Relaxed structures from a DFT study of Rh on Si's site at the 30° Shockley partial in Si (Fd-3m)

They can include metastable forms and reference structures, such as a clean host or a free molecule. Learned potentials proposed many of the starting structures, and made any amorphous part.

The defect in the perfect supercell (RhSi575, net moment 1 μB), relaxed in r2SCAN:
576
Lattice="20.0042 -18.8602 0 20.0042 18.8602 0 0 0 15.3993" pbc="T T T"
Si 22.226 -15.717 -0.001
Si 22.23 -13.359 -0.001
Si 17.783 -12.574 -0.001
Si 24.454 -12.571 0
Si 11.114 -10.215 -0.001
Si 17.784 -10.217 -0.001
Si 24.459 -10.213 -0.001
Si 13.337 -9.43 -0.001
Si 20.008 -9.43 -0.001
Si 26.684 -9.426 -0.001
Si 13.337 -7.073 0
Si 20.009 -7.073 -0.001
Si 8.889 -6.287 0
Si 15.56 -6.287 0
Si 8.889 -3.929 0
Si 15.559 -3.93 0
Si 22.228 -3.929 -0.002
Si 4.442 -3.144 -0.001
Si 11.112 -3.144 0
Si 17.782 -3.145 0
Si 4.443 -0.786 -0.001
Si 11.113 -0.787 0.001
Si 17.782 -0.787 0.002
Si 6.666 -0.001 0
Si 13.336 -0.002 0.002
Si 20.004 -0.001 0
Si 6.667 2.357 0.001
Si 13.336 2.356 0.003
Si 20.004 2.357 0.002
Si 8.89 3.141 0.002
Si 15.56 3.139 0.004
Si 22.226 3.144 0
Si 8.892 5.498 0.003
Si 15.561 5.495 0.008
Si 22.226 5.501 0.002
Si 11.114 6.281 0.006
Si 17.782 6.284 0.005
Si 24.448 6.288 0
Si 11.119 8.636 0.008
Si 17.782 8.641 0.006
Si 24.448 8.645 0.001
Si 13.358 9.359 0.042
Si 20.003 9.429 0.004
Si 26.671 9.431 -0.001
Si 13.351 11.684 0.027
Si 20 11.786 0.003
Si 26.67 11.788 0
Si 15.548 12.557 0.001
Si 22.223 12.573 0.001
Si 22.223 14.93 -0.001
Si 18.892 -15.718 1.923
Si 18.895 -13.36 1.923
Si 25.563 -13.36 1.926
Si 14.448 -12.574 1.923
Si 21.118 -12.573 1.924
Si 14.449 -10.217 1.923
Si 21.121 -10.216 1.923
Si 27.788 -10.217 1.927
Si 10.002 -9.43 1.924
Si 16.672 -9.431 1.924
Si 23.345 -9.429 1.923
Si 10.001 -7.072 1.925
Si 16.673 -7.073 1.924
Si 23.353 -7.072 1.918
Si 30.012 -7.076 1.924
Si 12.225 -6.287 1.925
Si 18.896 -6.287 1.924
Si 25.581 -6.286 1.915
Si 32.233 -6.304 1.919
Si 5.553 -3.929 1.924
Si 12.224 -3.93 1.925
Si 18.894 -3.93 1.925
Si 25.564 -3.929 1.92
Si 32.23 -3.945 1.897
Si 34.447 -3.15 1.916
Si 7.777 -3.144 1.925
Si 14.447 -3.145 1.926
Si 21.116 -3.144 1.923
Si 27.784 -3.142 1.918
Si 1.107 -0.788 1.922
Si 7.777 -0.787 1.925
Si 14.447 -0.787 1.927
Si 21.115 -0.786 1.925
Si 27.784 -0.785 1.919
Si 34.449 -0.791 1.917
Si 3.331 -0.001 1.924
Si 10.001 -0.002 1.926
Si 16.67 -0.002 1.927
Si 23.338 0.001 1.923
Si 30.008 -0.008 1.911
Si 36.671 -0.003 1.92
Si 3.333 2.357 1.924
Si 10.001 2.355 1.927
Si 16.67 2.354 1.93
Si 23.337 2.358 1.925
Si 30.008 2.353 1.915
Si 36.674 2.355 1.921
Si 5.556 3.143 1.925
Si 12.224 3.139 1.929
Si 18.892 3.142 1.928
Si 25.56 3.145 1.922
Si 32.229 3.142 1.919
Si 12.226 5.495 1.932
Si 18.893 5.499 1.93
Si 25.56 5.502 1.924
Si 32.23 5.5 1.921
Si 7.781 6.286 1.927
Si 14.457 6.256 1.947
Si 21.115 6.286 1.927
Si 27.783 6.289 1.923
Si 21.114 8.644 1.929
Si 27.783 8.646 1.924
Si 10.006 9.427 1.929
Si 16.673 9.422 1.935
Si 23.336 9.431 1.926
Si 16.667 11.78 1.933
Si 23.335 11.788 1.926
Si 18.89 12.57 1.929
Si 25.558 12.574 1.925
Si 18.884 14.928 1.92
Si 21.108 15.715 1.922
Si 14.466 8.603 1.965
Si 20.004 -16.504 3.848
Si 22.226 -15.717 3.849
Si 15.56 -13.36 3.847
Si 22.228 -13.36 3.85
Si 17.783 -12.574 3.848
Si 11.114 -10.216 3.848
Si 17.785 -10.216 3.848
Si 24.453 -10.216 3.85
Si 13.338 -9.43 3.849
Si 20.009 -9.431 3.848
Si 13.337 -7.073 3.849
Si 20.012 -7.073 3.847
Si 26.677 -7.073 3.847
Si 8.888 -6.287 3.85
Si 15.561 -6.288 3.85
Si 22.236 -6.287 3.845
Si 28.899 -6.288 3.846
Si 8.889 -3.929 3.85
Si 22.229 -3.93 3.847
Si 28.896 -3.931 3.841
Si 35.559 -3.932 3.844
Si 31.12 -3.152 3.826
Si 4.441 -3.144 3.849
Si 24.451 -3.144 3.845
Si 4.443 -0.786 3.849
Si 24.451 -0.786 3.846
Si 31.118 -0.792 3.836
Si 37.783 -0.788 3.846
Si -0.003 -0.001 3.848
Si 6.666 -0.001 3.85
Si 26.673 0.001 3.844
Si 33.339 -0.002 3.842
Si 26.672 2.359 3.846
Si 33.34 2.356 3.844
Si 22.225 3.144 3.85
Si 28.896 3.142 3.841
Si 35.563 3.142 3.846
Si 28.896 5.501 3.845
Si 24.448 6.288 3.849
Si 31.118 6.287 3.846
Si 26.67 9.433 3.849
Si 22.221 14.931 3.848
Si 17.777 15.715 3.846
Si 24.451 -12.574 3.85
Si 26.675 -9.431 3.85
Si 15.559 -3.93 3.85
Si 11.112 -3.145 3.85
Si 17.782 -3.144 3.85
Si 11.112 -0.787 3.851
Si 17.781 -0.787 3.853
Si 13.335 -0.003 3.852
Si 20.004 0 3.85
Si 6.667 2.357 3.85
Si 13.336 2.354 3.855
Si 20.003 2.357 3.853
Si 8.89 3.142 3.852
Si 15.562 3.13 3.862
Si 8.892 5.499 3.853
Si 15.565 5.483 3.87
Si 22.225 5.502 3.852
Si 11.114 6.284 3.855
Si 17.782 6.283 3.857
Si 11.114 8.641 3.856
Si 17.784 8.641 3.86
Si 24.448 8.646 3.851
Si 13.338 9.424 3.864
Si 20.005 9.429 3.856
Si 13.338 11.781 3.86
Si 20.001 11.786 3.855
Si 26.668 11.789 3.85
Si 15.556 12.571 3.855
Si 22.223 12.573 3.852
Si 18.893 -15.717 5.773
Si 18.894 -13.359 5.774
Si 25.562 -13.359 5.776
Si 14.449 -12.573 5.772
Si 21.117 -12.574 5.774
Si 14.45 -10.216 5.773
Si 21.119 -10.216 5.774
Si 27.786 -10.216 5.777
Si 10.002 -9.43 5.773
Si 16.674 -9.431 5.774
Si 23.342 -9.43 5.775
Si 10.002 -7.072 5.774
Si 16.675 -7.073 5.774
Si 23.342 -7.073 5.773
Si 30.007 -7.072 5.774
Si 12.225 -6.287 5.774
Si 18.899 -6.288 5.773
Si 25.564 -6.286 5.771
Si 32.228 -6.287 5.786
Si 5.553 -3.929 5.774
Si 12.224 -3.93 5.775
Si 18.894 -3.931 5.774
Si 25.562 -3.929 5.77
Si 32.227 -3.93 5.758
Si 7.777 -3.144 5.775
Si 14.447 -3.145 5.776
Si 21.116 -3.145 5.772
Si 27.785 -3.143 5.766
Si 34.449 -3.144 5.768
Si 1.109 -0.786 5.773
Si 7.777 -0.786 5.775
Si 14.447 -0.788 5.777
Si 21.116 -0.787 5.774
Si 27.784 -0.785 5.768
Si 34.45 -0.786 5.768
Si 3.332 0 5.774
Si 10.001 -0.001 5.776
Si 16.671 -0.004 5.781
Si 23.338 0 5.771
Si 30.006 0 5.761
Si 36.673 -0.001 5.771
Si 3.333 2.357 5.774
Si 10.001 2.357 5.777
Si 16.672 2.352 5.786
Si 23.338 2.358 5.773
Si 30.006 2.358 5.766
Si 36.674 2.357 5.772
Si 5.556 3.143 5.775
Si 12.224 3.142 5.779
Si 18.893 3.142 5.779
Si 25.56 3.146 5.77
Si 32.229 3.144 5.769
Si 12.225 5.5 5.781
Si 18.892 5.5 5.782
Si 25.56 5.503 5.773
Si 32.23 5.501 5.771
Si 7.781 6.287 5.777
Si 14.447 6.286 5.786
Si 21.115 6.287 5.779
Si 27.782 6.29 5.768
Si 14.446 8.645 5.793
Si 21.114 8.645 5.781
Si 27.783 8.647 5.772
Si 10.004 9.43 5.779
Si 16.668 9.43 5.783
Si 23.336 9.431 5.777
Si 16.666 11.787 5.783
Si 23.332 11.788 5.779
Si 18.888 12.573 5.78
Si 25.556 12.574 5.777
Si 18.889 14.931 5.773
Si 21.112 15.716 5.774
Si 20.004 -16.502 7.698
Si 22.227 -15.717 7.699
Si 15.561 -13.358 7.697
Si 22.229 -13.359 7.7
Si 17.784 -12.573 7.699
Si 24.451 -12.573 7.701
Si 11.115 -10.215 7.698
Si 17.785 -10.216 7.699
Si 24.453 -10.215 7.7
Si 13.338 -9.43 7.698
Si 20.009 -9.43 7.7
Si 26.676 -9.429 7.702
Si 13.338 -7.073 7.699
Si 20.01 -7.073 7.7
Si 26.675 -7.071 7.697
Si 8.89 -6.287 7.699
Si 15.562 -6.288 7.699
Si 22.233 -6.287 7.7
Si 28.896 -6.284 7.696
Si 8.889 -3.929 7.7
Si 15.56 -3.931 7.7
Si 22.227 -3.929 7.697
Si 28.894 -3.926 7.692
Si 35.559 -3.927 7.696
Si 4.442 -3.143 7.7
Si 11.112 -3.144 7.7
Si 17.783 -3.147 7.7
Si 24.448 -3.142 7.693
Si 31.115 -3.138 7.68
Si 4.443 -0.786 7.699
Si 11.113 -0.786 7.701
Si 17.783 -0.79 7.703
Si 24.448 -0.785 7.695
Si 31.116 -0.781 7.687
Si 37.784 -0.786 7.697
Si -0.002 0 7.698
Si 6.666 0 7.7
Si 13.336 -0.001 7.702
Si 20.005 -0.002 7.7
Si 26.67 0.004 7.691
Si 33.339 0.002 7.692
Si 6.668 2.358 7.701
Si 13.336 2.357 7.704
Si 20.005 2.356 7.702
Si 26.671 2.361 7.694
Si 33.34 2.359 7.694
Si 8.89 3.144 7.702
Si 15.557 3.147 7.708
Si 22.227 3.143 7.699
Si 35.563 3.144 7.696
Si 28.891 3.153 7.686
Si 8.892 5.502 7.703
Si 15.555 5.507 7.715
Si 22.227 5.501 7.702
Si 28.893 5.508 7.692
Si 11.114 6.288 7.705
Si 17.779 6.289 7.707
Si 24.449 6.288 7.699
Si 31.118 6.288 7.696
Si 11.113 8.646 7.707
Si 17.776 8.647 7.71
Si 24.449 8.645 7.701
Si 13.334 9.436 7.718
Si 19.999 9.431 7.706
Si 26.672 9.431 7.699
Si 13.331 11.792 7.722
Si 19.991 11.788 7.71
Si 26.671 11.788 7.7
Si 15.552 12.575 7.709
Si 22.217 12.574 7.705
Si 22.223 14.931 7.7
Si 17.778 15.717 7.698
Si 18.894 -15.716 9.623
Si 18.896 -13.358 9.624
Si 25.564 -13.358 9.626
Si 14.449 -12.572 9.622
Si 21.119 -12.572 9.625
Si 14.45 -10.215 9.623
Si 21.122 -10.215 9.625
Si 27.789 -10.213 9.627
Si 10.003 -9.43 9.623
Si 16.673 -9.43 9.624
Si 23.345 -9.428 9.626
Si 10.002 -7.072 9.624
Si 16.673 -7.073 9.624
Si 23.348 -7.071 9.626
Si 30.006 -7.065 9.622
Si 12.225 -6.287 9.624
Si 18.897 -6.288 9.625
Si 25.573 -6.283 9.626
Si 5.554 -3.929 9.624
Si 12.224 -3.93 9.625
Si 18.895 -3.931 9.625
Si 25.558 -3.926 9.618
Si 32.222 -3.917 9.606
Si 7.777 -3.143 9.625
Si 14.447 -3.145 9.625
Si 21.117 -3.144 9.623
Si 27.776 -3.136 9.612
Si 34.447 -3.14 9.619
Si 1.109 -0.786 9.624
Si 7.778 -0.785 9.625
Si 14.447 -0.787 9.626
Si 21.116 -0.787 9.624
Si 27.78 -0.779 9.615
Si 34.45 -0.783 9.618
Si 3.332 0 9.624
Si 10.001 0.001 9.626
Si 16.671 -0.002 9.626
Si 23.338 0 9.622
Si 29.996 0.023 9.599
Si 36.673 0.001 9.621
Si 3.334 2.358 9.624
Si 10.002 2.359 9.627
Si 16.671 2.355 9.628
Si 23.338 2.358 9.624
Si 30.001 2.375 9.61
Si 36.675 2.359 9.621
Si 5.557 3.144 9.626
Si 12.225 3.144 9.629
Si 18.893 3.142 9.627
Si 25.561 3.145 9.621
Si 32.228 3.146 9.619
Si 12.225 5.503 9.631
Si 18.893 5.5 9.629
Si 25.561 5.502 9.623
Si 32.23 5.503 9.621
Si 7.782 6.289 9.627
Si 14.442 6.299 9.642
Si 21.115 6.287 9.626
Si 27.784 6.288 9.621
Si 21.114 8.644 9.628
Si 27.784 8.646 9.623
Si 10.006 9.436 9.632
Si 16.663 9.434 9.637
Si 23.337 9.431 9.626
Si 16.643 11.789 9.645
Si 23.335 11.788 9.626
Si 18.874 12.575 9.637
Si 25.558 12.574 9.624
Si 18.888 14.931 9.624
Si 21.111 15.716 9.624
Si 32.221 -6.273 9.656
Si 14.437 8.664 9.652
Si 20.005 -16.502 11.548
Si 22.228 -15.715 11.549
Si 15.561 -13.358 11.548
Si 17.784 -12.573 11.549
Si 11.114 -10.215 11.548
Si 17.785 -10.216 11.549
Si 13.338 -9.43 11.548
Si 20.008 -9.43 11.55
Si 13.337 -7.073 11.549
Si 20.01 -7.073 11.55
Si 8.89 -6.287 11.549
Si 15.561 -6.287 11.549
Si 22.233 -6.286 11.549
Si 8.889 -3.929 11.549
Si 15.559 -3.93 11.55
Si 22.228 -3.929 11.548
Si 28.887 -3.916 11.534
Si 35.558 -3.926 11.545
Si 4.442 -3.143 11.549
Si 11.113 -3.144 11.55
Si 17.782 -3.145 11.549
Si 24.45 -3.142 11.546
Si 31.089 -3.09 11.495
Si 4.444 -0.785 11.549
Si 24.449 -0.785 11.546
Si 37.783 -0.786 11.547
Si 31.105 -0.743 11.523
Si -0.002 0.001 11.548
Si 20.005 -0.001 11.549
Si 26.671 0.003 11.544
Si 33.337 0.004 11.541
Si 26.671 2.36 11.546
Si 33.341 2.361 11.544
Si 22.227 3.143 11.549
Si 28.894 3.146 11.544
Si 35.563 3.145 11.546
Si 28.895 5.503 11.547
Si 24.449 6.288 11.549
Si 31.118 6.288 11.547
Si 24.449 8.645 11.55
Si 26.672 9.431 11.549
Si 26.671 11.788 11.549
Si 22.223 14.931 11.549
Si 17.777 15.718 11.547
Si 22.231 -13.357 11.55
Si 24.455 -12.57 11.551
Si 24.46 -10.211 11.552
Si 26.686 -9.423 11.553
Si 26.692 -7.066 11.554
Si 28.925 -6.272 11.556
Si 11.113 -0.787 11.55
Si 17.782 -0.787 11.551
Si 6.667 0.001 11.55
Si 13.336 -0.001 11.551
Si 6.669 2.359 11.55
Si 13.336 2.356 11.552
Si 20.004 2.357 11.551
Si 8.891 3.145 11.552
Si 15.559 3.14 11.553
Si 8.894 5.503 11.552
Si 15.56 5.497 11.556
Si 22.227 5.501 11.551
Si 11.115 6.289 11.555
Si 17.781 6.286 11.554
Si 11.117 8.646 11.558
Si 17.78 8.643 11.556
Si 20.002 9.43 11.553
Si 13.323 9.464 11.589
Si 13.26 11.84 11.648
Si 20 11.787 11.553
Si 15.521 12.58 11.582
Si 22.223 12.574 11.55
Si 32.174 -3.932 13.376
Si 18.89 -15.72 13.473
Si 18.893 -13.361 13.473
Si 25.571 -13.35 13.475
Si 14.448 -12.573 13.473
Si 21.117 -12.574 13.474
Si 14.449 -10.216 13.473
Si 21.12 -10.216 13.474
Si 27.809 -10.195 13.477
Si 10.002 -9.43 13.473
Si 16.672 -9.43 13.474
Si 23.344 -9.429 13.475
Si 10.002 -7.072 13.474
Si 16.673 -7.073 13.474
Si 23.347 -7.072 13.474
Si 30.127 -7.019 13.455
Si 12.225 -6.287 13.474
Si 18.896 -6.287 13.474
Si 25.572 -6.284 13.472
Si 5.554 -3.929 13.474
Si 12.224 -3.93 13.475
Si 18.894 -3.93 13.474
Si 25.562 -3.927 13.47
Si 34.423 -3.167 13.459
Si 7.777 -3.144 13.474
Si 14.447 -3.145 13.475
Si 21.116 -3.144 13.473
Si 27.783 -3.14 13.467
Si 1.11 -0.786 13.473
Si 7.778 -0.786 13.475
Si 14.447 -0.787 13.476
Si 21.116 -0.786 13.474
Si 27.782 -0.783 13.469
Si 34.438 -0.797 13.466
Si 3.333 0.002 13.474
Si 10.001 -0.001 13.475
Si 16.67 -0.002 13.476
Si 23.338 0.001 13.472
Si 30.003 0.004 13.465
Si 36.665 -0.009 13.47
Si 3.337 2.361 13.474
Si 10.002 2.356 13.476
Si 16.671 2.355 13.478
Si 23.338 2.358 13.474
Si 30.005 2.362 13.47
Si 36.67 2.352 13.471
Si 5.561 3.149 13.475
Si 12.225 3.142 13.478
Si 18.893 3.142 13.476
Si 25.56 3.145 13.472
Si 32.228 3.144 13.47
Si 12.226 5.499 13.479
Si 18.893 5.499 13.478
Si 25.56 5.502 13.473
Si 32.23 5.502 13.472
Si 7.793 6.3 13.477
Si 14.45 6.28 13.48
Si 21.115 6.286 13.476
Si 27.783 6.288 13.472
Si 14.45 8.636 13.487
Si 21.115 8.644 13.477
Si 27.783 8.646 13.473
Si 16.669 9.427 13.482
Si 23.337 9.43 13.475
Si 10.04 9.465 13.482
Si 16.666 11.784 13.481
Si 23.335 11.788 13.475
Si 18.888 12.572 13.477
Si 25.558 12.574 13.474
Si 18.887 14.929 13.473
Si 21.11 15.717 13.474
Rh 32.291 -6.231 13.585
Si 20.003 -16.505 15.397
Si 15.56 -13.361 15.397
Si 26.702 -7.071 15.385
Si 22.233 -6.286 15.398
Si 28.941 -6.28 15.382
Si 28.894 -3.926 15.392
Si 35.542 -3.945 15.387
Si 31.119 -3.167 15.365
Si 24.451 -3.142 15.396
Si 24.45 -0.785 15.397
Si 31.12 -0.797 15.381
Si 37.779 -0.793 15.394
Si 26.672 0.002 15.395
Si 33.338 -0.005 15.392
Si 26.671 2.359 15.396
Si 33.339 2.355 15.393
Si 28.894 3.146 15.395
Si 35.562 3.141 15.396
Si 28.894 5.503 15.397
Si 31.118 6.287 15.397
Si 17.764 15.708 15.393
Si 19.998 18.857 15.396
